Relaxed structures from a DFT study of antisite disorder in Al3Nb (I4/mmm); D022 structure, long-range order parameter 0.89, where 1 is ordered and 0 random

They can include metastable forms, forms that only their symmetry keeps from distorting, and reference structures, such as a clean host or a free molecule. Many lattices were held, and may come from another functional. Learned potentials proposed many of the starting structures, and made any amorphous part.

A periodic cell (144 Al and 48 Nb atoms), relaxed in PBEsol with the lattice free:
192
Lattice="-7.6989 7.7046 -8.5159 3.8546 11.5858 8.5373 11.5914 3.8602 -8.5474" pbc="T T T"
Nb 5.798 9.651 -12.854
Nb 1.956 9.646 -12.832
Al 3.878 11.558 -12.825
Nb 5.797 13.463 -12.807
Al 3.879 15.385 -12.779
Nb 5.816 17.286 -12.743
Al 1.939 7.722 -10.677
Al 5.791 7.746 -10.68
Al 0.032 9.649 -10.665
Al 3.865 9.649 -10.68
Al 7.729 9.663 -10.672
Al 1.947 11.559 -10.676
Al 5.781 11.568 -10.661
Al 7.726 13.425 -10.661
Al 0.035 13.466 -10.658
Al 3.86 13.465 -10.65
Al 1.947 15.407 -10.659
Al 3.869 17.329 -10.658
Al -3.825 9.662 -10.629
Al -1.89 11.564 -10.627
Al 5.761 15.367 -10.626
Al 11.575 3.877 -8.556
Nb 7.717 7.749 -8.555
Nb 7.75 19.265 -8.564
Al 1.937 5.807 -8.525
Al 5.779 5.82 -8.513
Al 9.626 5.815 -8.54
Nb -3.816 7.71 -8.529
Nb 0.006 7.713 -8.533
Nb 3.857 7.741 -8.547
Al -5.737 9.648 -8.498
Al -1.894 9.634 -8.515
Al 1.935 9.636 -8.526
Al 5.779 9.647 -8.536
Al 9.658 9.638 -8.531
Nb 3.847 11.55 -8.539
Nb 7.72 11.531 -8.535
Nb -3.799 11.562 -8.458
Nb 0.023 11.56 -8.493
Al -1.87 13.461 -8.48
Al 1.943 13.473 -8.531
Al 9.664 13.536 -8.454
Nb 0.029 15.395 -8.502
Nb 3.827 15.414 -8.537
Al 7.703 15.36 -8.508
Al 5.776 17.336 -8.532
Al 5.796 13.477 -8.433
Nb 5.806 3.863 -6.431
Al 9.601 3.857 -6.429
Al -3.829 5.778 -6.414
Al 0.006 5.809 -6.39
Al 3.849 5.833 -6.402
Al 7.741 5.833 -6.431
Al 11.587 5.823 -6.417
Al -5.728 7.702 -6.401
Al -1.916 7.71 -6.38
Al 1.939 7.72 -6.408
Al 5.791 7.725 -6.424
Al 9.647 7.722 -6.419
Al -3.832 9.631 -6.369
Al 0.019 9.613 -6.367
Al 3.885 9.628 -6.397
Al 7.726 9.621 -6.391
Al 11.613 9.6 -6.392
Al -5.757 11.536 -6.359
Al -1.893 11.511 -6.359
Al 1.959 11.538 -6.37
Al 9.679 11.511 -6.429
Al 5.808 11.578 -6.398
Al 0.086 13.492 -6.366
Al 3.847 13.489 -6.413
Nb 7.85 13.578 -6.389
Al -1.871 15.439 -6.373
Al 1.961 15.438 -6.389
Al 5.761 15.428 -6.393
Al 9.734 15.516 -6.429
Al 3.864 17.366 -6.416
Al 7.726 17.409 -6.388
Al 5.781 19.289 -6.429
Al 9.69 19.299 -6.437
Al 3.889 21.183 -6.426
Al 7.736 21.172 -6.43
Al -3.873 13.46 -6.337
Al 7.735 11.581 -4.364
Al 7.744 15.45 -4.38
Al -3.852 3.888 -4.261
Al 3.878 3.864 -4.291
Al 7.72 3.86 -4.326
Nb -1.929 5.792 -4.27
Nb 5.807 5.778 -4.295
Nb 9.66 5.777 -4.302
Al 7.736 7.698 -4.276
Nb 5.813 9.611 -4.271
Nb 9.673 9.599 -4.27
Al 3.894 11.544 -4.256
Al 11.593 11.53 -4.305
Nb 1.982 13.506 -4.255
Nb 5.754 13.515 -4.267
Al 9.636 13.513 -4.296
Al 0.053 15.458 -4.27
Al 3.881 15.463 -4.282
Al 11.568 15.51 -4.296
Nb 1.968 17.395 -4.272
Nb 5.79 17.4 -4.271
Nb 9.668 17.444 -4.278
Al 3.888 19.305 -4.277
Al 7.72 19.317 -4.269
Al 0.002 3.882 -4.239
Nb 1.935 5.797 -4.23
Al -3.85 7.702 -4.247
Al 0.018 7.713 -4.183
Al 3.867 7.708 -4.208
Nb -1.922 9.631 -4.236
Nb 1.966 9.625 -4.239
Al -3.849 11.532 -4.175
Al 0.041 11.554 -4.222
Al -1.869 13.501 -4.225
Al 9.612 11.525 -2.168
Al 13.494 11.554 -2.157
Al 11.572 13.5 -2.165
Al 9.62 15.504 -2.186
Al 7.723 17.411 -2.155
Al -0.003 1.988 -2.115
Al -1.943 3.881 -2.117
Al 1.952 3.872 -2.087
Al -0.025 5.759 -2.123
Al 3.904 5.753 -2.104
Al -1.918 7.716 -2.114
Nb 1.952 7.694 -2.07
Al 5.823 7.706 -2.141
Al 3.905 9.648 -2.116
Al 7.715 9.622 -2.147
Al 0.014 9.653 -2.104
Al -1.904 11.529 -2.083
Al 5.822 11.547 -2.149
Al 1.972 11.56 -2.105
Al -3.863 13.486 -2.108
Al 0.086 13.514 -2.142
Al 3.896 13.522 -2.124
Al 7.68 13.508 -2.145
Al -1.898 15.468 -2.141
Al 1.981 15.455 -2.138
Al 5.811 15.47 -2.149
Al 13.467 15.472 -2.132
Al -3.865 17.337 -2.103
Al 0.046 17.37 -2.137
Al 3.881 17.379 -2.134
Al 11.558 17.428 -2.143
Al -1.875 19.305 -2.1
Al 1.958 19.301 -2.134
Nb 11.541 11.578 -0.067
Nb -0.003 3.848 0.023
Al 1.942 5.77 -0.001
Nb 3.93 7.65 0.045
Nb 0.003 7.676 -0.028
Al 1.994 9.612 0.009
Al 9.622 9.636 -0.035
Nb 0.066 11.633 -0.028
Nb 7.72 11.578 -0.034
Al -1.902 13.49 -0.029
Al 1.971 13.541 0.015
Al 5.804 13.519 0.005
Al 9.626 13.512 -0.008
Al 13.502 13.494 -0.025
Nb 0.033 15.437 -0.026
Nb 11.545 15.44 -0.017
Nb 3.889 15.455 0.021
Nb 7.716 15.457 0.003
Al -1.904 17.364 -0.007
Al 1.956 17.365 0.005
Al 5.789 9.655 0.067
Nb 3.886 11.614 0.059
Al 0.064 9.662 2.08
Al 7.742 9.672 2.118
Al 5.802 11.603 2.147
Al 9.644 11.592 2.089
Al 7.694 13.501 2.135
Al 0.026 13.55 2.132
Al 1.953 15.458 2.145
Al 1.904 7.667 2.173
Nb 3.82 9.633 2.17
Al 1.932 11.65 2.155
Al 3.879 13.538 2.177
Al 5.79 15.461 2.174
Nb 9.651 13.527 4.235
Al 3.847 7.723 4.257
Nb 1.883 9.687 4.267
Nb 5.81 9.713 4.27
Al 3.849 11.61 4.251
Al 7.735 11.613 4.259
Nb 5.786 13.532 4.326
Nb 1.936 13.553 4.32

A periodic cell (144 Al and 48 Nb atoms), relaxed in PBEsol with the lattice free:
192
Lattice="13.5277 -1.9369 -4.2576 -1.9275 5.7969 -12.7507 5.7927 13.5347 4.2526" pbc="T T T"
Al 9.667 3.852 -14.882
Al 7.757 5.784 -14.897
Al 11.583 5.796 -14.864
Al 9.667 7.707 -14.876
Al 13.523 7.707 -14.87
Al 7.745 3.847 -12.758
Al 11.588 3.866 -12.762
Al 1.937 5.809 -12.752
Nb 5.826 5.782 -12.766
Al 3.902 7.741 -12.755
Nb 5.831 9.66 -12.764
Al 11.603 11.576 -12.751
Nb 15.447 11.585 -12.754
Nb 13.469 13.57 -12.787
Al 15.469 15.417 -12.774
Nb 9.646 5.784 -12.736
Al 7.747 7.72 -12.745
Al 11.574 7.699 -12.733
Nb 13.471 9.597 -12.741
Nb 9.667 9.652 -12.748
Al 7.738 13.523 -10.656
Al 15.455 13.541 -10.655
Al 9.665 15.44 -10.659
Al 11.603 17.365 -10.664
Al 11.61 1.95 -10.635
Al 5.811 3.852 -10.641
Al 9.665 3.865 -10.618
Al 13.52 3.866 -10.632
Al -0.028 5.812 -10.642
Al 3.916 5.8 -10.643
Al 7.737 5.785 -10.608
Al 11.579 5.795 -10.605
Al 5.824 7.733 -10.628
Al 9.658 7.724 -10.594
Al 13.505 7.738 -10.611
Al 1.944 7.775 -10.626
Al 3.904 9.661 -10.627
Al 7.752 9.667 -10.62
Al 11.575 9.656 -10.607
Al 15.439 9.655 -10.647
Al 1.945 11.559 -10.59
Al 5.83 11.585 -10.631
Al 9.661 11.594 -10.636
Al 13.494 11.595 -10.649
Al 3.893 13.507 -10.618
Al 11.588 13.537 -10.648
Al 13.527 15.456 -10.642
Al 9.68 1.943 -8.488
Al 13.506 1.923 -8.469
Al 5.794 1.965 -8.497
Nb -0.003 3.88 -8.529
Nb 3.842 3.874 -8.538
Nb 7.739 3.851 -8.48
Nb 11.59 3.885 -8.5
Al 1.925 5.802 -8.535
Al 5.798 5.791 -8.492
Al 9.658 5.791 -8.452
Al 13.545 5.805 -8.512
Nb 0.008 7.729 -8.504
Nb 3.857 7.721 -8.5
Nb 7.732 7.728 -8.45
Nb 15.418 7.807 -8.493
Al 1.934 9.67 -8.488
Al 5.814 9.652 -8.494
Al 9.656 9.679 -8.45
Al 13.51 9.693 -8.468
Nb 3.914 11.552 -8.498
Nb 7.743 11.622 -8.503
Nb 11.6 11.611 -8.465
Nb 15.45 11.621 -8.516
Al 5.801 13.518 -8.507
Al 9.673 13.54 -8.515
Al 13.525 13.546 -8.514
Al 17.391 13.536 -8.507
Nb 3.917 15.481 -8.517
Nb 7.731 15.451 -8.525
Nb 11.601 15.469 -8.521
Nb 15.465 15.454 -8.502
Al 5.816 17.392 -8.518
Al 9.672 17.388 -8.533
Nb 11.578 7.734 -8.421
Al 3.838 1.948 -6.359
Al 11.593 1.954 -6.369
Al 9.672 3.846 -6.356
Al 1.896 3.88 -6.386
Al 5.772 3.851 -6.368
Al 13.539 3.854 -6.407
Al 3.85 5.776 -6.375
Al 7.674 5.784 -6.366
Al 11.646 5.783 -6.359
Al 1.903 7.733 -6.357
Al 13.548 7.704 -6.357
Al 3.865 9.697 -6.36
Al 15.472 9.691 -6.359
Al 5.802 11.623 -6.372
Al 9.657 11.666 -6.353
Al 13.533 11.679 -6.359
Al 3.879 13.542 -6.396
Al 15.474 13.549 -6.363
Al 7.721 13.561 -6.373
Al 11.595 13.573 -6.359
Al 5.789 15.466 -6.39
Al 9.663 15.468 -6.4
Al 13.536 15.469 -6.374
Al 3.864 17.388 -6.39
Al 7.718 17.361 -6.394
Al 9.696 0.006 -6.35
Al 7.722 1.954 -6.337
Al 5.796 7.739 -6.343
Al 9.656 7.719 -6.328
Al 7.701 9.696 -6.345
Al 11.606 9.687 -6.331
Nb 7.731 0.006 -4.259
Al 11.604 -0.015 -4.278
Nb 13.521 1.935 -4.267
Al 11.595 3.893 -4.252
Nb 5.814 5.734 -4.258
Nb 13.602 5.738 -4.26
Nb 1.896 5.755 -4.271
Al 9.625 5.865 -4.253
Nb 3.855 7.74 -4.256
Al 11.646 7.675 -4.259
Al 15.468 7.729 -4.259
Al 7.688 7.778 -4.259
Al 9.752 9.58 -4.26
Nb 5.789 9.748 -4.252
Al 13.443 9.691 -4.262
Al 7.768 11.612 -4.256
Nb 5.784 13.553 -4.256
Nb 1.932 1.928 -4.194
Nb 9.71 1.949 -4.236
Nb 5.708 1.968 -4.221
Al 7.739 3.823 -4.244
Al 3.839 3.883 -4.247
Al 3.854 11.633 -4.249
Al 11.558 11.649 -4.244
Al 15.453 11.583 -4.235
Nb 17.392 13.531 -4.225
Nb 9.646 13.608 -4.237
Nb 13.536 13.576 -4.216
Al 7.701 15.484 -4.244
Al 5.823 -0.016 -2.157
Al 1.929 7.717 -2.151
Al 5.802 7.73 -2.175
Al 9.654 7.706 -2.182
Al 13.541 7.679 -2.159
Al 7.691 9.683 -2.165
Al 11.599 9.675 -2.177
Al 15.479 9.661 -2.157
Al 9.643 11.642 -2.15
Nb 0.032 1.929 -2.107
Al 7.734 1.937 -2.142
Al 3.876 1.972 -2.084
Al 9.678 3.839 -2.137
Al 13.533 3.832 -2.12
Al 1.953 3.904 -2.111
Al 5.806 3.86 -2.12
Al 3.876 5.772 -2.144
Al 7.687 5.784 -2.141
Al 11.646 5.766 -2.147
Al 15.453 5.762 -2.107
Al 3.869 9.689 -2.136
Al 5.789 11.623 -2.136
Al 13.522 11.646 -2.113
Al 17.389 11.561 -2.14
Al 3.877 13.545 -2.113
Al 7.695 13.542 -2.127
Al 11.556 13.565 -2.106
Al 5.788 15.48 -2.138
Nb 7.724 7.706 -0.055
Nb 11.592 7.709 -0.083
Al 9.64 9.641 -0.067
Al 13.51 9.684 -0.06
Al 1.925 1.957 -0.005
Nb 3.888 3.892 0.027
Al 1.956 5.777 0.003
Al 5.809 5.791 -0.001
Al 9.671 5.787 -0.048
Nb 3.866 7.701 -0.003
Al 5.807 9.64 -0.023
Nb 11.539 11.545 -0.041
Nb 15.514 11.549 -0.008
Nb 3.888 11.568 -0.016
Nb 7.722 11.596 -0.007
Nb 19.305 11.581 -0.021
Al 5.792 13.527 0.046
Al 9.661 13.524 0.035
Al 7.729 9.642 2.106
Al 3.872 9.655 2.124
Al 9.666 11.527 2.099
Al 5.798 11.563 2.101
Al 7.724 13.476 2.13

A periodic cell (144 Al and 48 Nb atoms), relaxed in PBEsol with the lattice free:
192
Lattice="-1.9338 -13.5032 -4.2402 13.5158 -1.9204 -4.2583 5.7913 -5.8084 12.7926" pbc="T T T"
Nb 11.562 -15.418 -8.462
Al 9.672 -11.59 -6.357
Al 11.579 -9.639 -6.401
Al 9.637 -15.435 -6.315
Al 7.719 -13.505 -6.338
Al 11.516 -13.483 -6.348
Al 7.709 -11.566 -4.278
Nb 9.657 -9.636 -4.268
Nb 13.479 -9.633 -4.263
Al 7.746 -7.719 -4.283
Al 11.572 -7.69 -4.265
Nb 13.499 -5.782 -4.273
Al 7.701 -15.447 -4.216
Al 11.584 -15.4 -4.216
Nb 1.934 -13.524 -4.223
Nb 5.791 -13.516 -4.225
Nb 9.596 -13.513 -4.177
Al 3.857 -11.592 -4.23
Al 11.558 -11.593 -4.235
Nb 5.785 -9.649 -4.244
Nb 9.672 -5.756 -4.246
Al 11.591 -3.848 -4.249
Al 11.566 -17.398 -2.082
Al 13.524 -15.468 -2.088
Al 5.8 -15.447 -2.1
Al 9.583 -15.445 -2.082
Al 3.89 -13.519 -2.081
Al 7.703 -13.508 -2.088
Al 11.56 -13.515 -2.101
Al 1.991 -11.576 -2.086
Al 5.821 -11.593 -2.103
Al 9.619 -11.579 -2.1
Al 13.502 -11.559 -2.146
Al -0.015 -9.653 -2.12
Al 3.889 -9.674 -2.108
Al 7.733 -9.652 -2.086
Al 11.562 -9.64 -2.133
Al 1.896 -7.706 -2.104
Al 5.858 -7.7 -2.123
Al 9.637 -7.704 -2.115
Al 13.488 -7.706 -2.136
Al 7.743 -5.766 -2.126
Al 11.571 -5.777 -2.115
Al 3.865 -5.744 -2.147
Al 13.492 -3.859 -2.107
Al 5.81 -3.837 -2.146
Al 9.654 -3.847 -2.115
Al 7.728 -1.916 -2.126
Nb -0.017 -13.427 -1.978
Nb 15.439 -19.289 0.042
Al 9.641 -17.392 0.043
Al 13.52 -17.366 0.017
Nb 7.7 -15.47 0.046
Al 11.56 -15.469 0.032
Nb 3.894 -15.449 0.036
Al 1.938 -13.5 -0.009
Al 5.812 -13.524 0.035
Al 9.634 -13.524 0.019
Al 13.521 -13.511 -0.026
Al 0.038 -11.583 0.023
Nb 3.938 -11.581 0.026
Nb 11.583 -11.568 0.01
Al 9.649 -9.656 0.035
Al 1.958 -9.642 -0.014
Al 5.816 -9.642 0.015
Al 13.514 -9.637 -0.002
Al 3.857 -7.707 -0.012
Nb 7.751 -7.713 0.039
Nb 11.556 -7.734 0.027
Al 1.913 -5.77 -0.034
Al 5.805 -5.767 -0.016
Al 9.655 -5.772 0.01
Al 13.484 -5.811 -0.003
Nb 15.418 -3.899 0.015
Nb 3.86 -3.837 -0.02
Nb 7.719 -3.848 0
Al 5.798 -1.929 0.004
Nb 7.724 -11.578 0.05
Nb 11.572 -3.864 0.054
Al 1.912 -1.904 0.074
Al 11.586 -17.401 2.149
Al 13.562 -15.452 2.121
Al 3.881 -13.535 2.148
Al 11.591 -13.489 2.139
Al 15.463 -13.521 2.123
Al 1.972 -11.623 2.105
Al 9.638 -11.619 2.143
Al 13.541 -11.587 2.127
Al 3.865 -9.673 2.112
Al 11.633 -9.652 2.143
Al 15.447 -9.639 2.095
Al 1.881 -7.711 2.105
Al 5.82 -7.703 2.121
Al 13.528 -7.707 2.133
Al 7.724 -5.78 2.136
Al 15.45 -5.785 2.134
Al 3.846 -5.74 2.101
Al 1.906 -3.858 2.1
Al 5.8 -3.842 2.124
Al 3.861 -1.939 2.145
Al 13.531 -19.302 2.169
Al 7.714 -17.382 2.168
Al 15.465 -17.379 2.154
Al 5.796 -15.454 2.176
Al 1.948 -15.439 2.153
Al 9.603 -15.444 2.158
Al 7.697 -13.525 2.169
Al 5.788 -11.608 2.166
Al 7.686 -9.656 2.154
Al 9.651 -7.68 2.153
Al 11.586 -5.798 2.16
Al 9.643 -3.88 2.151
Nb 1.927 -9.661 4.193
Al 9.641 -9.645 4.245
Nb 1.925 -5.783 4.211
Nb 5.761 -5.765 4.249
Al 11.597 -19.294 4.302
Al 15.453 -19.303 4.323
Nb 5.792 -17.366 4.315
Nb 9.651 -17.358 4.264
Nb 13.518 -17.367 4.301
Al 3.863 -15.457 4.303
Al 7.704 -15.451 4.303
Al 11.583 -15.443 4.308
Al 15.46 -15.445 4.326
Nb 1.947 -13.523 4.269
Nb 5.778 -13.533 4.297
Nb 9.64 -13.518 4.259
Nb 13.52 -13.519 4.258
Al 3.85 -11.616 4.266
Al 7.711 -11.595 4.299
Al 11.588 -11.576 4.277
Al 15.454 -11.59 4.268
Nb 5.746 -9.674 4.262
Nb 13.541 -9.647 4.268
Al 3.844 -7.717 4.255
Al 7.708 -7.713 4.296
Al 11.595 -7.73 4.27
Al 15.46 -7.711 4.267
Nb 9.655 -5.794 4.273
Nb 13.534 -5.813 4.273
Al 7.717 -3.872 4.284
Al 3.858 -3.845 4.257
Nb 5.779 -7.732 6.349
Al 9.652 -19.301 6.43
Al 3.869 -17.378 6.436
Al 7.713 -17.372 6.442
Al 11.555 -17.395 6.433
Al 5.787 -15.463 6.441
Al 9.651 -15.45 6.409
Nb 13.518 -15.442 6.403
Al 3.851 -13.532 6.425
Al 7.708 -13.541 6.42
Al 11.571 -13.499 6.404
Al 15.476 -13.483 6.4
Al 5.776 -11.624 6.422
Al 9.646 -11.624 6.421
Al 13.536 -11.59 6.42
Al 17.387 -11.581 6.396
Al 3.825 -9.682 6.386
Al 7.723 -9.686 6.418
Al 11.623 -9.648 6.419
Al 15.458 -9.645 6.406
Al 9.664 -7.696 6.405
Al 13.54 -7.707 6.404
Al 17.395 -7.706 6.42
Al 3.833 -5.765 6.389
Al 7.728 -5.758 6.397
Al 11.597 -5.796 6.391
Al 5.787 -3.858 6.421
Nb 3.859 -15.459 8.543
Al 5.773 -13.54 8.542
Nb 7.692 -11.659 8.543
Nb 3.856 -11.586 8.524
Nb 11.631 -11.615 8.539
Al 5.798 -9.659 8.462
Nb 9.657 -9.652 8.509
Al 13.528 -9.648 8.539
Nb 3.844 -7.73 8.495
Nb 7.682 -7.66 8.486
Nb 11.631 -7.678 8.521
Nb 15.46 -7.728 8.548
Al 5.772 -5.786 8.482
Al 9.665 -5.78 8.537
Nb 7.744 -15.447 8.582
Al 9.659 -13.517 8.558
Al 5.796 -17.393 8.669
Al 5.769 -11.589 10.648
Al 7.691 -9.657 10.638
Al 9.633 -7.73 10.635
Al 5.794 -7.722 10.671
Al 7.704 -5.791 10.656
